Relaxed point defects in W (Pm-3n)

Each is one defect in a periodic cell, named by the atoms that it adds and removes. Nearby atoms may have rearranged, and its site needn't be the most stable one. Unless it was free, the lattice is the bulk crystal's, which may come from another functional.

Cu in place of one W atom (CuW63), relaxed in r2SCAN:
64
Lattice="10.108 0 0 0 10.108 0 0 0 10.108" pbc="T T T"
Cu 0.003 0.002 0.001
W 5.059 0.002 0.001
W 2.499 1.265 0.001
W 7.617 1.265 0.001
W 2.534 3.797 0.001
W 7.582 3.797 0.001
W 0.004 5.057 0.001
W 5.058 5.056 0.001
W 2.533 6.316 0.002
W 7.582 6.316 0.001
W 2.5 8.848 0.001
W 7.617 8.848 0.001
W 0.004 2.498 1.264
W 5.058 2.528 1.263
W 0.004 7.615 1.264
W 5.058 7.585 1.263
W 1.267 0.002 2.497
W 3.799 0.002 2.531
W 6.318 0.002 2.531
W 8.851 0.002 2.496
W 2.529 2.527 2.526
W 7.588 2.527 2.526
W 1.265 5.056 2.527
W 3.791 5.056 2.531
W 6.324 5.056 2.531
W 8.85 5.056 2.527
W 2.528 7.586 2.526
W 7.587 7.586 2.526
W 0.004 2.532 3.796
W 5.058 2.532 3.789
W 0.004 7.581 3.796
W 5.058 7.58 3.789
W 0.004 0.002 5.056
W 5.058 0.002 5.055
W 2.529 1.263 5.055
W 7.586 1.263 5.055
W 2.534 3.789 5.055
W 7.582 3.79 5.055
W 0.003 5.056 5.055
W 5.057 5.056 5.055
W 2.534 6.322 5.056
W 7.582 6.322 5.055
W 2.529 8.848 5.055
W 7.586 8.849 5.055
W 0.004 2.532 6.315
W 5.058 2.532 6.322
W 0.004 7.581 6.315
W 5.058 7.58 6.322
W 1.267 0.002 7.614
W 3.799 0.002 7.58
W 6.318 0.002 7.58
W 8.851 0.002 7.615
W 2.529 2.527 7.585
W 7.588 2.527 7.585
W 1.265 5.056 7.584
W 3.791 5.056 7.579
W 6.324 5.056 7.579
W 8.85 5.056 7.584
W 2.528 7.586 7.585
W 7.588 7.586 7.585
W 0.004 2.498 8.848
W 5.058 2.528 8.848
W 0.004 7.615 8.847
W 5.058 7.585 8.848

Y in place of one W atom (W63Y), relaxed in r2SCAN:
64
Lattice="10.108 0 0 0 10.108 0 0 0 10.108" pbc="T T T"
W 7.577 3.791 0
W 7.577 6.317 0
W 5.061 2.53 1.259
W 0.001 2.56 1.257
W 0.001 7.548 1.257
W 5.061 7.578 1.259
Y 1.264 0 2.527
W 3.86 0 2.527
W 6.318 0 2.527
W 8.775 0 2.527
W 7.583 2.537 2.527
W 2.554 2.586 2.527
W 1.25 5.054 2.527
W 3.791 5.054 2.527
W 6.315 5.054 2.527
W 8.843 5.054 2.527
W 2.554 7.523 2.527
W 7.583 7.571 2.527
W 5.061 2.53 3.795
W 0.001 2.56 3.797
W 0.001 7.548 3.797
W 5.061 7.578 3.795
W 5.052 0 5.064
W 10.081 0 5.113
W 2.526 1.27 5.087
W 7.574 1.268 5.057
W 2.527 3.795 5.059
W 7.577 3.791 5.054
W 5.055 5.054 5.056
W 10.104 5.054 5.059
W 2.527 6.313 5.059
W 7.577 6.317 5.054
W 2.526 8.838 5.087
W 7.574 8.84 5.057
W 0 2.532 6.322
W 5.058 2.527 6.318
W 0 7.576 6.322
W 5.058 7.581 6.318
W 1.277 0 7.581
W 3.792 0 7.581
W 6.32 0 7.581
W 8.844 0 7.581
W 2.531 2.532 7.581
W 7.58 2.529 7.581
W 1.264 5.054 7.581
W 3.795 5.054 7.581
W 6.318 5.054 7.581
W 8.84 5.054 7.581
W 2.531 7.576 7.581
W 7.58 7.579 7.581
W 0 2.532 8.84
W 5.058 2.527 8.844
W 0 7.576 8.84
W 5.058 7.581 8.844
W 10.081 0 10.05
W 5.052 0 10.098
W 2.526 1.27 10.075
W 7.574 1.268 10.105
W 2.527 3.795 10.103
W 5.055 5.054 10.106
W 10.104 5.054 10.103
W 2.527 6.313 10.103
W 2.526 8.838 10.075
W 7.574 8.84 10.105

Ag in place of one W atom (AgW63), relaxed in r2SCAN:
64
Lattice="10.108 0 0 0 10.108 0 0 0 10.108" pbc="T T T"
Ag 0 0 0
W 5.054 0 0
W 2.541 1.268 0
W 7.567 1.268 0
W 2.536 3.796 0
W 7.572 3.796 0
W 0 5.054 0
W 5.054 5.054 0
W 2.536 6.312 0
W 7.572 6.312 0
W 2.541 8.84 0
W 7.567 8.84 0
W 0 2.541 1.268
W 5.054 2.527 1.264
W 0 7.567 1.268
W 5.054 7.581 1.264
W 1.268 0 2.541
W 3.796 0 2.536
W 6.312 0 2.536
W 8.84 0 2.541
W 2.524 2.524 2.524
W 7.584 2.524 2.524
W 1.264 5.054 2.527
W 3.788 5.054 2.53
W 6.32 5.054 2.53
W 8.844 5.054 2.527
W 2.524 7.584 2.524
W 7.584 7.584 2.524
W 0 2.536 3.796
W 5.054 2.53 3.788
W 0 7.572 3.796
W 5.054 7.578 3.788
W 0 0 5.054
W 5.054 0 5.054
W 2.527 1.264 5.054
W 7.581 1.264 5.054
W 2.53 3.788 5.054
W 7.578 3.788 5.054
W 0 5.054 5.054
W 5.054 5.054 5.054
W 2.53 6.32 5.054
W 7.578 6.32 5.054
W 2.527 8.844 5.054
W 7.581 8.844 5.054
W 0 2.536 6.312
W 5.054 2.53 6.32
W 0 7.572 6.312
W 5.054 7.578 6.32
W 1.268 0 7.567
W 3.796 0 7.572
W 6.312 0 7.572
W 8.84 0 7.567
W 2.524 2.524 7.584
W 7.584 2.524 7.584
W 1.264 5.054 7.581
W 3.788 5.054 7.578
W 6.32 5.054 7.578
W 8.844 5.054 7.581
W 2.524 7.584 7.584
W 7.584 7.584 7.584
W 0 2.541 8.84
W 5.054 2.527 8.844
W 0 7.567 8.84
W 5.054 7.581 8.844

Al in place of one W atom (AlW63), relaxed in r2SCAN:
64
Lattice="10.108 0 0 0 10.108 0 0 0 10.108" pbc="T T T"
Al 0 0 0
W 5.054 0 0
W 2.512 1.268 0
W 7.597 1.268 0
W 2.531 3.797 0
W 7.577 3.797 0
W 0 5.054 0
W 5.054 5.054 0
W 2.531 6.311 0
W 7.577 6.311 0
W 2.512 8.84 0
W 7.597 8.84 0
W 0 2.512 1.268
W 5.054 2.526 1.262
W 0 7.597 1.268
W 5.054 7.582 1.262
W 1.268 0 2.512
W 3.797 0 2.531
W 6.311 0 2.531
W 8.84 0 2.512
W 2.528 2.528 2.528
W 7.58 2.528 2.528
W 1.262 5.054 2.526
W 3.787 5.054 2.53
W 6.321 5.054 2.53
W 8.846 5.054 2.526
W 2.528 7.58 2.528
W 7.58 7.58 2.528
W 0 2.531 3.797
W 5.054 2.53 3.787
W 0 7.577 3.797
W 5.054 7.578 3.787
W 0 0 5.054
W 5.054 0 5.054
W 2.526 1.262 5.054
W 7.582 1.262 5.054
W 2.53 3.787 5.054
W 7.578 3.787 5.054
W 0 5.054 5.054
W 5.054 5.054 5.054
W 2.53 6.321 5.054
W 7.578 6.321 5.054
W 2.526 8.846 5.054
W 7.582 8.846 5.054
W 0 2.531 6.311
W 5.054 2.53 6.321
W 0 7.577 6.311
W 5.054 7.578 6.321
W 1.268 0 7.597
W 3.797 0 7.577
W 6.311 0 7.577
W 8.84 0 7.597
W 2.528 2.528 7.58
W 7.58 2.528 7.58
W 1.262 5.054 7.582
W 3.787 5.054 7.578
W 6.321 5.054 7.578
W 8.846 5.054 7.582
W 2.528 7.58 7.58
W 7.58 7.58 7.58
W 0 2.512 8.84
W 5.054 2.526 8.846
W 0 7.597 8.84
W 5.054 7.582 8.846

Cr in place of one W atom (CrW63), relaxed in r2SCAN:
64
Lattice="10.108 0 0 0 10.108 0 0 0 10.108" pbc="T T T"
Cr 0 0 0
W 5.054 0 0
W 2.493 1.257 0
W 7.615 1.257 0
W 2.523 3.788 0
W 7.585 3.788 0
W 0 5.054 0
W 5.054 5.054 0
W 2.523 6.32 0
W 7.585 6.32 0
W 2.493 8.851 0
W 7.615 8.851 0
W 0 2.493 1.257
W 5.054 2.525 1.262
W 0 7.615 1.257
W 5.054 7.583 1.262
W 1.257 0 2.493
W 3.788 0 2.523
W 6.32 0 2.523
W 8.851 0 2.493
W 2.525 2.525 2.525
W 7.583 2.525 2.525
W 1.262 5.054 2.525
W 3.79 5.054 2.527
W 6.318 5.054 2.527
W 8.846 5.054 2.525
W 2.525 7.583 2.525
W 7.583 7.583 2.525
W 0 2.523 3.788
W 5.054 2.527 3.79
W 0 7.585 3.788
W 5.054 7.581 3.79
W 0 0 5.054
W 5.054 0 5.054
W 2.525 1.262 5.054
W 7.583 1.262 5.054
W 2.527 3.79 5.054
W 7.581 3.79 5.054
W 0 5.054 5.054
W 5.054 5.054 5.054
W 2.527 6.318 5.054
W 7.581 6.318 5.054
W 2.525 8.846 5.054
W 7.583 8.846 5.054
W 0 2.523 6.32
W 5.054 2.527 6.318
W 0 7.585 6.32
W 5.054 7.581 6.318
W 1.257 0 7.615
W 3.788 0 7.585
W 6.32 0 7.585
W 8.851 0 7.615
W 2.525 2.525 7.583
W 7.583 2.525 7.583
W 1.262 5.054 7.583
W 3.79 5.054 7.581
W 6.318 5.054 7.581
W 8.846 5.054 7.583
W 2.525 7.583 7.583
W 7.583 7.583 7.583
W 5.054 2.525 8.846
W 5.054 7.583 8.846
W 0 2.493 8.851
W 0 7.615 8.851
